Relaxed structures from a DFT study of the etch step (*N)2SiF2 + H2S(g) → (*N)SiF2(SH) + *NH (H2S breaking the Si-N back bond; once the site has reacted with 1 HF; the site also has a dative bond to *NH2) on β-Si3N4(0001) with 6.0 NH2 and 6.0 NH per nm²

They can include metastable forms, forms that only their symmetry keeps from distorting, and reference structures, such as a clean host or a free molecule. Many lattices were held, and may come from another functional. Learned potentials proposed many of the starting structures, and made any amorphous part.

A slab (2 F, 46 H, 68 N, 1 S and 45 Si atoms), relaxed in r2SCAN+rVV10 with the first 60 atoms held:
162
Lattice="13.1581 0 0 -6.5791 11.3953 0 0 0 25" pbc="T T F"
H 10.907 0.976 6
H 6.859 1.361 6
H 1.971 1.461 6
H 4.328 4.775 6
H 0.28 5.159 6
H 8.55 5.26 6
H -2.251 8.573 6
H 6.859 8.958 6
H 1.971 9.058 6
H 4.546 1.866 6.36
H -0.657 2.727 6.36
H 9.269 3.005 6.359
H -2.033 5.664 6.36
H 5.922 6.525 6.36
H 2.689 6.803 6.359
H 4.546 9.463 6.36
H -0.657 10.323 6.36
H -3.89 10.602 6.359
N 8.772 0 7.197
Si 10.487 0.212 7.197
Si 7.731 1.379 7.197
Si 1.52 2.207 7.197
N -0.203 2.392 7.197
N 4.609 2.426 7.197
N 8.752 2.779 7.197
N 2.193 3.798 7.197
Si 3.908 4.011 7.197
Si 1.152 5.177 7.197
Si 8.099 6.006 7.197
N -1.97 6.225 7.197
N 6.376 6.191 7.197
N 2.173 6.577 7.197
N -4.386 7.597 7.197
Si -2.672 7.809 7.197
Si 7.731 8.975 7.197
Si 1.52 9.804 7.197
N -0.203 9.989 7.197
N 4.609 10.023 7.197
N -4.406 10.375 7.197
N 4.386 0 8.649
N 10.985 1.02 8.649
N 1.97 1.372 8.649
N 6.783 1.406 8.649
Si 5.059 1.591 8.649
Si -1.152 2.42 8.649
Si 9.251 3.586 8.649
N -2.193 3.799 8.649
N 4.406 4.818 8.649
N 0.203 5.205 8.649
N 8.549 5.171 8.649
Si -1.52 5.389 8.649
Si 5.427 6.218 8.649
Si 2.672 7.384 8.649
N 4.386 7.597 8.649
N -2.173 8.617 8.649
N 1.97 8.969 8.649
N 6.782 9.003 8.649
Si 5.059 9.188 8.649
Si -1.152 10.017 8.649
Si -3.908 11.183 8.649
Si 10.495 0.19 10.094
Si 7.745 1.372 10.093
Si 1.515 2.192 10.141
N -0.217 2.4 10.084
N 4.627 2.422 10.093
N 8.765 2.781 10.094
N 2.195 3.788 10.125
Si 3.91 4.002 10.098
Si 1.164 5.173 10.096
Si 8.084 6.014 10.098
N -1.948 6.22 10.095
N 6.36 6.192 10.092
N 2.169 6.588 10.093
N -4.383 7.6 10.127
Si -2.664 7.804 10.104
Si 7.741 8.994 10.103
Si 1.5 9.797 10.102
N -0.223 9.992 10.097
N 4.623 10.008 10.096
N -4.4 10.399 10.104
N 2.202 11.383 10.12
N 6.815 1.376 11.54
Si 5.102 1.604 11.549
Si -1.2 2.421 11.485
Si 9.238 3.609 11.542
N 4.381 4.831 11.537
Si 5.409 6.211 11.549
N 6.788 8.985 11.55
N 10.993 0.998 11.557
N 1.906 1.38 11.619
N -2.2 3.812 11.629
N 0.225 5.164 11.557
N 8.532 5.179 11.55
Si -1.491 5.396 11.552
Si 2.657 7.388 11.558
N 4.374 7.596 11.648
N -2.172 8.61 11.556
N 1.94 8.962 11.557
Si 5.077 9.172 11.552
Si -1.178 10.025 11.558
Si -3.929 11.219 11.582
N 4.382 0.026 11.653
N -0.203 2.424 12.934
N 4.76 2.559 12.92
N 8.75 2.719 12.916
N 6.412 6.205 12.933
N -2.004 6.261 12.932
N 2.161 6.506 12.941
N -0.172 10.008 12.942
N 4.561 10.034 12.94
N -4.451 10.303 12.924
Si 10.456 0.195 13.007
Si 7.723 1.358 13.013
Si 3.926 4.039 13.01
Si 1.18 5.113 13.012
Si 8.104 6.006 13.011
Si -2.683 7.836 13.02
Si 7.712 8.936 13.021
Si 1.519 9.795 13.016
N 2.226 3.748 13.181
N 8.777 7.58 13.175
N 2.182 11.385 13.151
Si 1.635 2.12 13.258
H -0.381 3.304 13.458
H -0.709 1.765 13.578
H -2.382 5.622 13.629
H 2.923 6.463 13.622
H 6.086 6.885 13.624
H 4.106 9.394 13.596
H -0.532 10.648 13.649
H 4.487 1.932 13.669
H -3.856 10.454 13.731
H 9.201 3.06 13.756
F 2.851 1.199 13.931
N 11.115 0.959 14.419
N 0.136 4.971 14.379
N 4.3 4.959 14.425
N 8.619 5.154 14.444
N 6.708 8.833 14.424
N 2.099 8.977 14.418
N 6.794 1.31 14.464
N -2.23 8.696 14.451
H 6.003 9.556 14.488
H 5.264 5.195 14.608
H -0.508 5.719 14.589
H 1.802 8.024 14.578
H -1.239 8.837 14.601
H 6.2 2.088 14.708
H 8.03 4.373 14.711
F 1 1.998 14.848
H 10.594 1.648 14.942
H 11.664 0.388 15.047
H 0.537 4.546 15.204
H 8.694 5.785 15.235
H 7.275 0.934 15.27
H 3.818 4.657 15.262
H -2.68 8.35 15.29
H 7.25 8.819 15.282
H 2.11 9.518 15.271
H -3.266 10.585 15.925
H 1.857 0.466 15.997
S -4.246 10.884 16.795

A slab (2 F, 46 H, 68 N, 1 S and 45 Si atoms), relaxed in r2SCAN+rVV10 with the first 60 atoms held:
162
Lattice="13.1581 0 0 -6.5791 11.3953 0 0 0 25" pbc="T T F"
H 10.907 0.976 6
H 6.859 1.361 6
H 1.971 1.461 6
H 4.328 4.775 6
H 0.28 5.159 6
H 8.55 5.26 6
H -2.251 8.573 6
H 6.859 8.958 6
H 1.971 9.058 6
H 4.546 1.866 6.36
H -0.657 2.727 6.36
H 9.269 3.005 6.359
H -2.033 5.664 6.36
H 5.922 6.525 6.36
H 2.689 6.803 6.359
H 4.546 9.463 6.36
H -0.657 10.323 6.36
H -3.89 10.602 6.359
N 8.772 0 7.197
Si 10.487 0.212 7.197
Si 7.731 1.379 7.197
Si 1.52 2.207 7.197
N -0.203 2.392 7.197
N 4.609 2.426 7.197
N 8.752 2.779 7.197
N 2.193 3.798 7.197
Si 3.908 4.011 7.197
Si 1.152 5.177 7.197
Si 8.099 6.006 7.197
N -1.97 6.225 7.197
N 6.376 6.191 7.197
N 2.173 6.577 7.197
N -4.386 7.597 7.197
Si -2.672 7.809 7.197
Si 7.731 8.975 7.197
Si 1.52 9.804 7.197
N -0.203 9.989 7.197
N 4.609 10.023 7.197
N -4.406 10.375 7.197
N 4.386 0 8.649
N 10.985 1.02 8.649
N 1.97 1.372 8.649
N 6.783 1.406 8.649
Si 5.059 1.591 8.649
Si -1.152 2.42 8.649
Si 9.251 3.586 8.649
N -2.193 3.799 8.649
N 4.406 4.818 8.649
N 0.203 5.205 8.649
N 8.549 5.171 8.649
Si -1.52 5.389 8.649
Si 5.427 6.218 8.649
Si 2.672 7.384 8.649
N 4.386 7.597 8.649
N -2.173 8.617 8.649
N 1.97 8.969 8.649
N 6.782 9.003 8.649
Si 5.059 9.188 8.649
Si -1.152 10.017 8.649
Si -3.908 11.183 8.649
N 8.788 0.008 10.149
Si 10.514 0.208 10.119
Si 7.736 1.389 10.105
Si 1.509 2.207 10.091
N -0.218 2.408 10.114
N 4.631 2.422 10.09
N 8.762 2.787 10.093
Si 3.91 3.997 10.11
Si 1.156 5.188 10.111
Si 8.074 5.998 10.104
N -1.958 6.221 10.08
N 6.346 6.16 10.103
N 2.175 6.591 10.089
N 8.768 7.583 10.129
Si -2.671 7.801 10.098
Si 7.741 8.975 10.098
Si 1.515 9.809 10.102
N -0.209 9.99 10.091
N 4.628 10.015 10.098
N -4.387 10.361 10.079
N 2.188 3.796 10.158
N 1.995 1.318 11.448
Si 5.069 1.585 11.55
Si 9.241 3.607 11.544
Si -1.516 5.406 11.536
Si 2.685 7.405 11.536
N -2.165 8.597 11.548
Si 5.094 9.17 11.547
Si -3.888 11.158 11.537
N 11.043 0.999 11.604
N 6.795 1.429 11.563
Si -1.156 2.443 11.569
N -2.203 3.817 11.606
N 4.351 4.791 11.589
N 0.21 5.218 11.574
N 8.518 5.169 11.557
Si 5.396 6.179 11.567
N 4.397 7.591 11.626
N 1.962 8.973 11.552
N 6.806 9.005 11.553
Si -1.153 9.996 11.555
N -2.171 11.385 11.644
H 2.343 1.957 12.154
N 4.465 2.441 12.899
N 8.768 2.712 12.921
N 6.411 6.204 12.938
N -2.074 6.256 12.894
N 2.228 6.51 12.904
N -0.15 9.995 12.938
N 4.569 10.017 12.934
N -4.367 10.277 12.903
Si 10.473 0.176 13.038
Si 7.722 1.362 13.025
Si 8.104 6.002 13.02
Si -2.705 7.84 13.014
Si 7.729 8.961 13.024
Si 1.541 9.792 13.022
Si 3.818 4.017 13.072
Si 1.12 5.239 13.061
N -0.351 2.653 13.179
N 8.758 7.585 13.191
N 2.189 11.392 13.178
N 2.08 3.813 13.405
H -0.676 3.586 13.464
H -2.427 5.624 13.61
H 2.967 6.487 13.609
H 6.072 6.881 13.623
H 4.161 9.374 13.615
H -0.511 10.653 13.629
H 4.21 1.823 13.67
H 9.366 2.912 13.714
H -3.77 10.434 13.709
H -0.981 2.06 13.77
F 1.105 0.948 14.206
Si 1.301 2.546 14.336
N 6.734 1.325 14.427
N 4.345 4.927 14.434
N 8.633 5.149 14.437
N 0.084 5.416 14.407
H -0.569 6.184 14.428
N -2.22 8.679 14.438
N 6.727 8.883 14.428
N 2.112 8.962 14.421
N 11.046 0.917 14.501
H 5.335 5.113 14.516
H 6.02 2.015 14.61
H 8.141 4.289 14.646
H 1.795 8.015 14.584
H -1.239 8.872 14.579
H 6.073 9.638 14.576
H 11.852 0.512 14.959
H 10.38 1.241 15.186
H 7.121 0.945 15.278
H 3.941 4.644 15.318
H 0.354 5.082 15.318
H 8.65 5.738 15.261
H -2.673 8.383 15.292
H 7.234 8.671 15.277
H 2.112 9.504 15.275
F 0.324 2.979 15.557
S 3.066 2.203 15.747
H 2.526 1.132 16.345

A slab (2 F, 46 H, 68 N, 1 S and 45 Si atoms), relaxed in r2SCAN+rVV10 with the first 60 atoms held:
162
Lattice="13.1581 0 0 -6.5791 11.3953 0 0 0 25" pbc="T T F"
H 10.907 0.976 6
H 6.859 1.361 6
H 1.971 1.461 6
H 4.328 4.775 6
H 0.28 5.159 6
H 8.55 5.26 6
H -2.251 8.573 6
H 6.859 8.958 6
H 1.971 9.058 6
H 4.546 1.866 6.36
H -0.657 2.727 6.36
H 9.269 3.005 6.359
H -2.033 5.664 6.36
H 5.922 6.525 6.36
H 2.689 6.803 6.359
H 4.546 9.463 6.36
H -0.657 10.323 6.36
H -3.89 10.602 6.359
N 8.772 0 7.197
Si 10.487 0.212 7.197
Si 7.731 1.379 7.197
Si 1.52 2.207 7.197
N -0.203 2.392 7.197
N 4.609 2.426 7.197
N 8.752 2.779 7.197
N 2.193 3.798 7.197
Si 3.908 4.011 7.197
Si 1.152 5.177 7.197
Si 8.099 6.006 7.197
N -1.97 6.225 7.197
N 6.376 6.191 7.197
N 2.173 6.577 7.197
N -4.386 7.597 7.197
Si -2.672 7.809 7.197
Si 7.731 8.975 7.197
Si 1.52 9.804 7.197
N -0.203 9.989 7.197
N 4.609 10.023 7.197
N -4.406 10.375 7.197
N 4.386 0 8.649
N 10.985 1.02 8.649
N 1.97 1.372 8.649
N 6.783 1.406 8.649
Si 5.059 1.591 8.649
Si -1.152 2.42 8.649
Si 9.251 3.586 8.649
N -2.193 3.799 8.649
N 4.406 4.818 8.649
N 0.203 5.205 8.649
N 8.549 5.171 8.649
Si -1.52 5.389 8.649
Si 5.427 6.218 8.649
Si 2.672 7.384 8.649
N 4.386 7.597 8.649
N -2.173 8.617 8.649
N 1.97 8.969 8.649
N 6.782 9.003 8.649
Si 5.059 9.188 8.649
Si -1.152 10.017 8.649
Si -3.908 11.183 8.649
Si 10.495 0.19 10.093
Si 7.746 1.371 10.092
Si 1.513 2.193 10.138
N -0.217 2.4 10.083
N 4.628 2.423 10.092
N 8.765 2.781 10.095
N 2.195 3.787 10.122
Si 3.909 4.003 10.098
Si 1.165 5.173 10.096
Si 8.085 6.014 10.098
N -1.948 6.222 10.093
N 6.361 6.192 10.093
N 2.172 6.588 10.093
N -4.383 7.6 10.12
Si -2.664 7.806 10.107
Si 7.742 8.991 10.102
Si 1.498 9.796 10.102
N -0.224 9.99 10.099
N 4.625 10.009 10.097
N -4.398 10.398 10.109
N 2.203 11.382 10.118
N 6.816 1.368 11.539
Si 5.105 1.606 11.547
Si -1.201 2.426 11.483
Si 9.236 3.61 11.544
N 4.374 4.839 11.534
N 8.534 5.181 11.55
Si -1.491 5.396 11.547
Si 5.411 6.212 11.549
N 6.789 8.983 11.548
N 10.991 1.001 11.555
N 1.906 1.382 11.615
N -2.202 3.813 11.624
N 0.226 5.16 11.555
Si 2.659 7.389 11.557
N -2.18 8.61 11.561
N 1.943 8.963 11.556
Si 5.079 9.177 11.555
Si -1.181 10.019 11.561
Si -3.926 11.221 11.584
N 4.384 0.028 11.657
N 4.377 7.6 11.654
N -0.203 2.432 12.933
N 4.778 2.577 12.913
N 8.746 2.723 12.921
N 6.412 6.19 12.937
N -1.992 6.264 12.921
N 2.159 6.51 12.941
N -0.17 10.011 12.945
N 4.572 10.044 12.946
N -4.465 10.319 12.936
Si 10.456 0.202 13.006
Si 7.724 1.36 13.011
Si 3.926 4.047 13.008
Si 1.177 5.119 13.012
Si 8.108 6.009 13.011
Si -2.682 7.827 13.039
Si 7.712 8.938 13.017
Si 1.522 9.795 13.014
N 2.182 11.387 13.148
Si 1.636 2.124 13.244
N 2.224 3.751 13.183
N 8.772 7.587 13.152
H -0.387 3.309 13.458
H -0.704 1.766 13.574
H 2.916 6.475 13.627
H 6.079 6.867 13.626
H 4.125 9.403 13.605
H -0.516 10.671 13.639
H 4.523 1.956 13.671
H -2.294 5.636 13.66
H 9.096 3.149 13.771
H -4.017 10.61 13.795
F 2.883 1.221 13.901
N 11.109 0.98 14.413
N 0.14 4.985 14.387
N 4.293 4.959 14.43
N 8.623 5.168 14.45
N 6.721 8.829 14.429
N 2.109 8.981 14.418
N 6.784 1.309 14.466
N -2.192 8.5 14.533
H 5.256 5.188 14.626
H -0.469 5.756 14.624
H 1.792 8.036 14.586
H -1.249 8.857 14.595
H 6.046 9.566 14.571
H 6.23 2.119 14.708
F 1.012 1.942 14.83
H 7.974 4.48 14.813
H 10.593 1.702 14.896
H 11.616 0.409 15.073
H -2.831 9.073 15.068
H 0.556 4.557 15.204
H 8.874 5.809 15.195
H 7.285 0.954 15.27
H 3.796 4.662 15.26
H 7.242 8.644 15.278
H 2.107 9.531 15.267
H 4.072 0.118 15.934
H 2.212 0.614 16.031
S -3.548 11.183 16.713

A slab (2 F, 46 H, 68 N, 1 S and 45 Si atoms), relaxed in r2SCAN+rVV10 with the first 60 atoms held:
162
Lattice="13.1581 0 0 -6.5791 11.3953 0 0 0 25" pbc="T T F"
H 10.907 0.976 6
H 6.859 1.361 6
H 1.971 1.461 6
H 4.328 4.775 6
H 0.28 5.159 6
H 8.55 5.26 6
H -2.251 8.573 6
H 6.859 8.958 6
H 1.971 9.058 6
H 4.546 1.866 6.36
H -0.657 2.727 6.36
H 9.269 3.005 6.359
H -2.033 5.664 6.36
H 5.922 6.525 6.36
H 2.689 6.803 6.359
H 4.546 9.463 6.36
H -0.657 10.323 6.36
H -3.89 10.602 6.359
N 8.772 0 7.197
Si 10.487 0.212 7.197
Si 7.731 1.379 7.197
Si 1.52 2.207 7.197
N -0.203 2.392 7.197
N 4.609 2.426 7.197
N 8.752 2.779 7.197
N 2.193 3.798 7.197
Si 3.908 4.011 7.197
Si 1.152 5.177 7.197
Si 8.099 6.006 7.197
N -1.97 6.225 7.197
N 6.376 6.191 7.197
N 2.173 6.577 7.197
N -4.386 7.597 7.197
Si -2.672 7.809 7.197
Si 7.731 8.975 7.197
Si 1.52 9.804 7.197
N -0.203 9.989 7.197
N 4.609 10.023 7.197
N -4.406 10.375 7.197
N 4.386 0 8.649
N 10.985 1.02 8.649
N 1.97 1.372 8.649
N 6.783 1.406 8.649
Si 5.059 1.591 8.649
Si -1.152 2.42 8.649
Si 9.251 3.586 8.649
N -2.193 3.799 8.649
N 4.406 4.818 8.649
N 0.203 5.205 8.649
N 8.549 5.171 8.649
Si -1.52 5.389 8.649
Si 5.427 6.218 8.649
Si 2.672 7.384 8.649
N 4.386 7.597 8.649
N -2.173 8.617 8.649
N 1.97 8.969 8.649
N 6.782 9.003 8.649
Si 5.059 9.188 8.649
Si -1.152 10.017 8.649
Si -3.908 11.183 8.649
Si 10.492 0.19 10.094
Si 7.742 1.374 10.094
Si 1.518 2.195 10.141
N -0.214 2.397 10.085
N 4.624 2.418 10.094
N 8.766 2.78 10.095
N 2.197 3.789 10.115
Si 3.911 4 10.095
Si 1.167 5.175 10.094
Si 8.088 6.014 10.097
N -1.952 6.22 10.093
N 6.364 6.192 10.09
N 2.174 6.589 10.093
N -4.383 7.601 10.119
Si -2.665 7.805 10.105
Si 7.741 8.992 10.1
Si 1.497 9.799 10.101
N -0.227 9.99 10.1
N 4.623 10.008 10.098
N -4.405 10.403 10.111
N 2.199 11.385 10.119
N 6.808 1.377 11.542
Si -1.198 2.416 11.485
Si 9.242 3.607 11.543
N 4.39 4.828 11.531
N 0.226 5.17 11.55
N 8.541 5.179 11.547
Si -1.49 5.395 11.545
Si 5.414 6.208 11.545
N 6.787 8.976 11.544
N 10.991 0.997 11.556
N 1.912 1.397 11.627
Si 5.093 1.598 11.552
N -2.194 3.809 11.627
Si 2.66 7.395 11.556
N -2.182 8.608 11.56
N 1.945 8.967 11.554
Si 5.077 9.175 11.556
Si -1.184 10.017 11.563
Si -3.939 11.227 11.588
N 4.373 0.021 11.664
N 4.38 7.596 11.653
N -0.207 2.411 12.948
N 4.717 2.541 12.925
N 8.749 2.722 12.918
N 6.416 6.175 12.932
N -1.99 6.265 12.919
N 2.156 6.528 12.942
N -0.171 10.011 12.945
N 4.573 10.04 12.949
N -4.482 10.312 12.933
Si 10.459 0.2 13.011
Si 7.724 1.361 13.012
Si 3.923 4.046 13.001
Si 1.172 5.14 13.009
Si 8.112 6 13.01
Si -2.685 7.823 13.035
Si 7.706 8.925 13.012
Si 1.522 9.797 13.014
N 2.225 3.782 13.143
N 2.183 11.388 13.145
N 8.771 7.58 13.152
Si 1.62 2.174 13.259
H -0.403 3.29 13.467
H -0.719 1.742 13.594
H 2.913 6.487 13.628
H 6.07 6.843 13.621
H 4.115 9.401 13.603
H -0.51 10.679 13.636
H 4.426 1.916 13.669
H -2.265 5.637 13.669
H 9.09 3.152 13.769
H -4.051 10.632 13.789
F 2.746 1.189 13.98
N 11.119 0.984 14.41
N 0.139 5 14.382
N 4.295 4.956 14.425
N 6.727 8.799 14.422
N 2.109 8.989 14.421
N 6.785 1.311 14.458
N 8.621 5.164 14.452
N -2.19 8.495 14.533
H 5.263 5.154 14.631
H -0.448 5.777 14.648
H 1.794 8.044 14.594
H -1.248 8.86 14.577
H 6.001 9.465 14.633
H 6.176 2.085 14.681
H 7.977 4.477 14.825
H 10.607 1.731 14.859
F 1.025 2.263 14.895
H -2.824 9.101 15.033
H 11.564 0.407 15.119
H 0.533 4.513 15.177
H 3.789 4.657 15.249
H 8.906 5.794 15.192
H 7.125 8.363 15.24
H 7.269 0.963 15.275
H 2.107 9.543 15.267
H -5.808 10.48 16.098
H 0.687 1.002 16.242
S -6.283 11.349 17.005

A slab (2 F, 46 H, 68 N, 1 S and 45 Si atoms), relaxed in r2SCAN+rVV10 with the first 60 atoms held:
162
Lattice="13.1581 0 0 -6.5791 11.3953 0 0 0 25" pbc="T T F"
H 10.907 0.976 6
H 6.859 1.361 6
H 1.971 1.461 6
H 4.328 4.775 6
H 0.28 5.159 6
H 8.55 5.26 6
H -2.251 8.573 6
H 6.859 8.958 6
H 1.971 9.058 6
H 4.546 1.866 6.36
H -0.657 2.727 6.36
H 9.269 3.005 6.359
H -2.033 5.664 6.36
H 5.922 6.525 6.36
H 2.689 6.803 6.359
H 4.546 9.463 6.36
H -0.657 10.323 6.36
H -3.89 10.602 6.359
N 8.772 0 7.197
Si 10.487 0.212 7.197
Si 7.731 1.379 7.197
Si 1.52 2.207 7.197
N -0.203 2.392 7.197
N 4.609 2.426 7.197
N 8.752 2.779 7.197
N 2.193 3.798 7.197
Si 3.908 4.011 7.197
Si 1.152 5.177 7.197
Si 8.099 6.006 7.197
N -1.97 6.225 7.197
N 6.376 6.191 7.197
N 2.173 6.577 7.197
N -4.386 7.597 7.197
Si -2.672 7.809 7.197
Si 7.731 8.975 7.197
Si 1.52 9.804 7.197
N -0.203 9.989 7.197
N 4.609 10.023 7.197
N -4.406 10.375 7.197
N 4.386 0 8.649
N 10.985 1.02 8.649
N 1.97 1.372 8.649
N 6.783 1.406 8.649
Si 5.059 1.591 8.649
Si -1.152 2.42 8.649
Si 9.251 3.586 8.649
N -2.193 3.799 8.649
N 4.406 4.818 8.649
N 0.203 5.205 8.649
N 8.549 5.171 8.649
Si -1.52 5.389 8.649
Si 5.427 6.218 8.649
Si 2.672 7.384 8.649
N 4.386 7.597 8.649
N -2.173 8.617 8.649
N 1.97 8.969 8.649
N 6.782 9.003 8.649
Si 5.059 9.188 8.649
Si -1.152 10.017 8.649
Si -3.908 11.183 8.649
Si 10.493 0.191 10.093
Si 7.744 1.373 10.093
Si 1.516 2.195 10.139
N -0.216 2.399 10.084
N 4.626 2.421 10.093
N 8.766 2.781 10.095
N 2.196 3.789 10.12
Si 3.91 4.002 10.098
Si 1.166 5.174 10.095
Si 8.086 6.014 10.097
N -1.949 6.221 10.094
N 6.362 6.192 10.091
N 2.172 6.589 10.094
N -4.383 7.6 10.12
Si -2.664 7.806 10.106
Si 7.741 8.991 10.1
Si 1.498 9.797 10.102
N -0.225 9.99 10.099
N 4.623 10.009 10.097
N -4.401 10.398 10.108
N 2.201 11.383 10.119
N 6.812 1.373 11.54
Si 5.099 1.603 11.548
Si -1.199 2.423 11.485
Si 9.24 3.61 11.544
N 4.382 4.835 11.534
N 8.537 5.181 11.549
Si -1.488 5.397 11.548
Si 5.412 6.212 11.547
N 6.787 8.978 11.545
N 10.99 1.001 11.555
N 1.908 1.387 11.617
N -2.197 3.813 11.627
N 0.228 5.164 11.555
Si 2.66 7.39 11.559
N -2.181 8.609 11.56
N 1.942 8.964 11.557
Si 5.077 9.176 11.555
Si -1.183 10.019 11.56
Si -3.93 11.223 11.581
N 4.38 0.025 11.655
N 4.378 7.599 11.653
N -0.204 2.42 12.94
N 4.75 2.559 12.917
N 8.75 2.723 12.919
N 6.415 6.192 12.933
N -1.99 6.267 12.924
N 2.163 6.513 12.944
N -0.172 10.015 12.944
N 4.571 10.044 12.946
N -4.469 10.311 12.928
Si 10.453 0.202 13.005
Si 7.723 1.364 13.01
Si 3.929 4.047 13.009
Si 1.18 5.123 13.013
Si 8.109 6.006 13.011
Si -2.684 7.827 13.036
Si 7.708 8.932 13.014
Si 1.52 9.797 13.015
N 2.179 11.388 13.147
Si 1.63 2.141 13.249
N 2.228 3.759 13.167
N 8.771 7.584 13.153
H -0.389 3.298 13.465
H -0.707 1.754 13.583
H 2.921 6.467 13.63
H 6.077 6.864 13.624
H 4.121 9.403 13.604
H -0.516 10.677 13.637
H 4.493 1.94 13.678
H -2.285 5.637 13.665
H 9.088 3.157 13.77
H -4.065 10.652 13.788
F 2.826 1.186 13.924
N 11.109 0.981 14.412
N 0.142 4.984 14.384
N 4.302 4.959 14.43
N 6.722 8.828 14.425
N 2.105 8.984 14.419
N 6.786 1.325 14.466
N 8.619 5.165 14.45
N -2.185 8.501 14.534
H 5.276 5.178 14.586
H -0.458 5.759 14.63
H 1.805 8.031 14.577
H -1.234 8.843 14.572
H 6.042 9.555 14.588
H 6.233 2.139 14.7
H 7.966 4.484 14.819
H 10.592 1.71 14.883
F 1.026 2.076 14.86
H -2.802 9.141 15.012
H 11.579 0.397 15.089
H 0.559 4.547 15.196
H 8.883 5.803 15.193
H 7.301 0.991 15.271
H 3.89 4.558 15.266
H 7.208 8.569 15.274
H 2.08 9.527 15.272
H 4.394 1.217 16.089
H 2.618 1.977 16.165
S 3.719 1.997 16.945

A slab (2 F, 46 H, 68 N, 1 S and 45 Si atoms), relaxed in r2SCAN+rVV10 with the first 60 atoms held:
162
Lattice="13.1581 0 0 -6.5791 11.3953 0 0 0 25" pbc="T T F"
H 10.907 0.976 6
H 6.859 1.361 6
H 1.971 1.461 6
H 4.328 4.775 6
H 0.28 5.159 6
H 8.55 5.26 6
H -2.251 8.573 6
H 6.859 8.958 6
H 1.971 9.058 6
H 4.546 1.866 6.36
H -0.657 2.727 6.36
H 9.269 3.005 6.359
H -2.033 5.664 6.36
H 5.922 6.525 6.36
H 2.689 6.803 6.359
H 4.546 9.463 6.36
H -0.657 10.323 6.36
H -3.89 10.602 6.359
N 8.772 0 7.197
Si 10.487 0.212 7.197
Si 7.731 1.379 7.197
Si 1.52 2.207 7.197
N -0.203 2.392 7.197
N 4.609 2.426 7.197
N 8.752 2.779 7.197
N 2.193 3.798 7.197
Si 3.908 4.011 7.197
Si 1.152 5.177 7.197
Si 8.099 6.006 7.197
N -1.97 6.225 7.197
N 6.376 6.191 7.197
N 2.173 6.577 7.197
N -4.386 7.597 7.197
Si -2.672 7.809 7.197
Si 7.731 8.975 7.197
Si 1.52 9.804 7.197
N -0.203 9.989 7.197
N 4.609 10.023 7.197
N -4.406 10.375 7.197
N 4.386 0 8.649
N 10.985 1.02 8.649
N 1.97 1.372 8.649
N 6.783 1.406 8.649
Si 5.059 1.591 8.649
Si -1.152 2.42 8.649
Si 9.251 3.586 8.649
N -2.193 3.799 8.649
N 4.406 4.818 8.649
N 0.203 5.205 8.649
N 8.549 5.171 8.649
Si -1.52 5.389 8.649
Si 5.427 6.218 8.649
Si 2.672 7.384 8.649
N 4.386 7.597 8.649
N -2.173 8.617 8.649
N 1.97 8.969 8.649
N 6.782 9.003 8.649
Si 5.059 9.188 8.649
Si -1.152 10.017 8.649
Si -3.908 11.183 8.649
Si 10.495 0.19 10.094
Si 7.745 1.372 10.093
Si 1.514 2.193 10.139
N -0.218 2.401 10.085
N 4.628 2.422 10.093
N 8.764 2.782 10.094
N 2.195 3.788 10.123
Si 3.91 4.002 10.098
Si 1.164 5.173 10.096
Si 8.085 6.014 10.098
N -1.95 6.219 10.095
N 6.361 6.192 10.092
N 2.171 6.587 10.092
N -4.383 7.6 10.126
Si -2.664 7.804 10.104
Si 7.741 8.993 10.103
Si 1.5 9.797 10.102
N -0.223 9.991 10.097
N 4.625 10.009 10.097
N -4.4 10.398 10.105
N 2.202 11.382 10.12
N 6.816 1.373 11.541
Si 5.103 1.604 11.549
Si -1.201 2.422 11.486
Si 9.235 3.608 11.544
N 4.379 4.834 11.536
Si 5.41 6.211 11.549
N 10.992 0.998 11.558
N 1.905 1.381 11.615
N 10.956 3.812 11.632
N 0.224 5.164 11.556
N 8.533 5.18 11.551
Si -1.492 5.396 11.552
Si 2.659 7.388 11.557
N 4.376 7.597 11.65
N -2.174 8.61 11.555
N 1.944 8.963 11.555
N 6.789 8.984 11.551
Si 5.078 9.173 11.553
Si -1.178 10.023 11.558
Si -3.928 11.22 11.582
N 4.382 0.026 11.655
N -0.202 2.424 12.935
N 4.765 2.564 12.918
N 8.744 2.719 12.918
N 6.413 6.2 12.934
N -2.002 6.263 12.932
N 2.161 6.507 12.941
N -0.169 10.002 12.94
N 4.569 10.036 12.943
N -4.455 10.308 12.926
Si 10.457 0.195 13.008
Si 7.72 1.355 13.017
Si 3.927 4.042 13.009
Si 1.181 5.114 13.011
Si 8.105 6.005 13.012
Si -2.683 7.837 13.021
Si 7.713 8.937 13.021
Si 1.522 9.792 13.015
N 2.226 3.749 13.179
N 8.777 7.581 13.176
N 2.183 11.384 13.152
Si 1.636 2.121 13.252
H -0.38 3.304 13.459
H -0.706 1.764 13.578
H -2.379 5.625 13.631
H 2.923 6.465 13.623
H 6.078 6.872 13.627
H 4.12 9.396 13.602
H -0.533 10.636 13.65
H 4.492 1.939 13.669
H -3.867 10.465 13.736
H 9.199 3.057 13.757
F 2.861 1.202 13.912
N 11.113 0.963 14.419
N 0.138 4.971 14.379
N 4.296 4.96 14.427
N 8.622 5.155 14.444
N -2.23 8.699 14.446
N 6.717 8.835 14.431
N 2.105 8.977 14.418
N 6.787 1.301 14.465
H 6.032 9.571 14.534
H 5.263 5.177 14.62
H -0.506 5.719 14.592
H 1.808 8.025 14.582
H -1.243 8.817 14.627
H 6.183 2.067 14.719
H 8.038 4.372 14.717
F 1.013 1.991 14.843
H 10.588 1.648 14.941
H 11.662 0.393 15.048
H 0.541 4.546 15.202
H 8.711 5.783 15.235
H 7.232 0.885 15.272
H 3.809 4.649 15.258
H -2.732 8.427 15.282
H 7.254 8.739 15.285
H 2.12 9.521 15.27
H -2.893 10.809 15.804
H 2.199 0.628 16.054
S -3.693 11.159 16.825
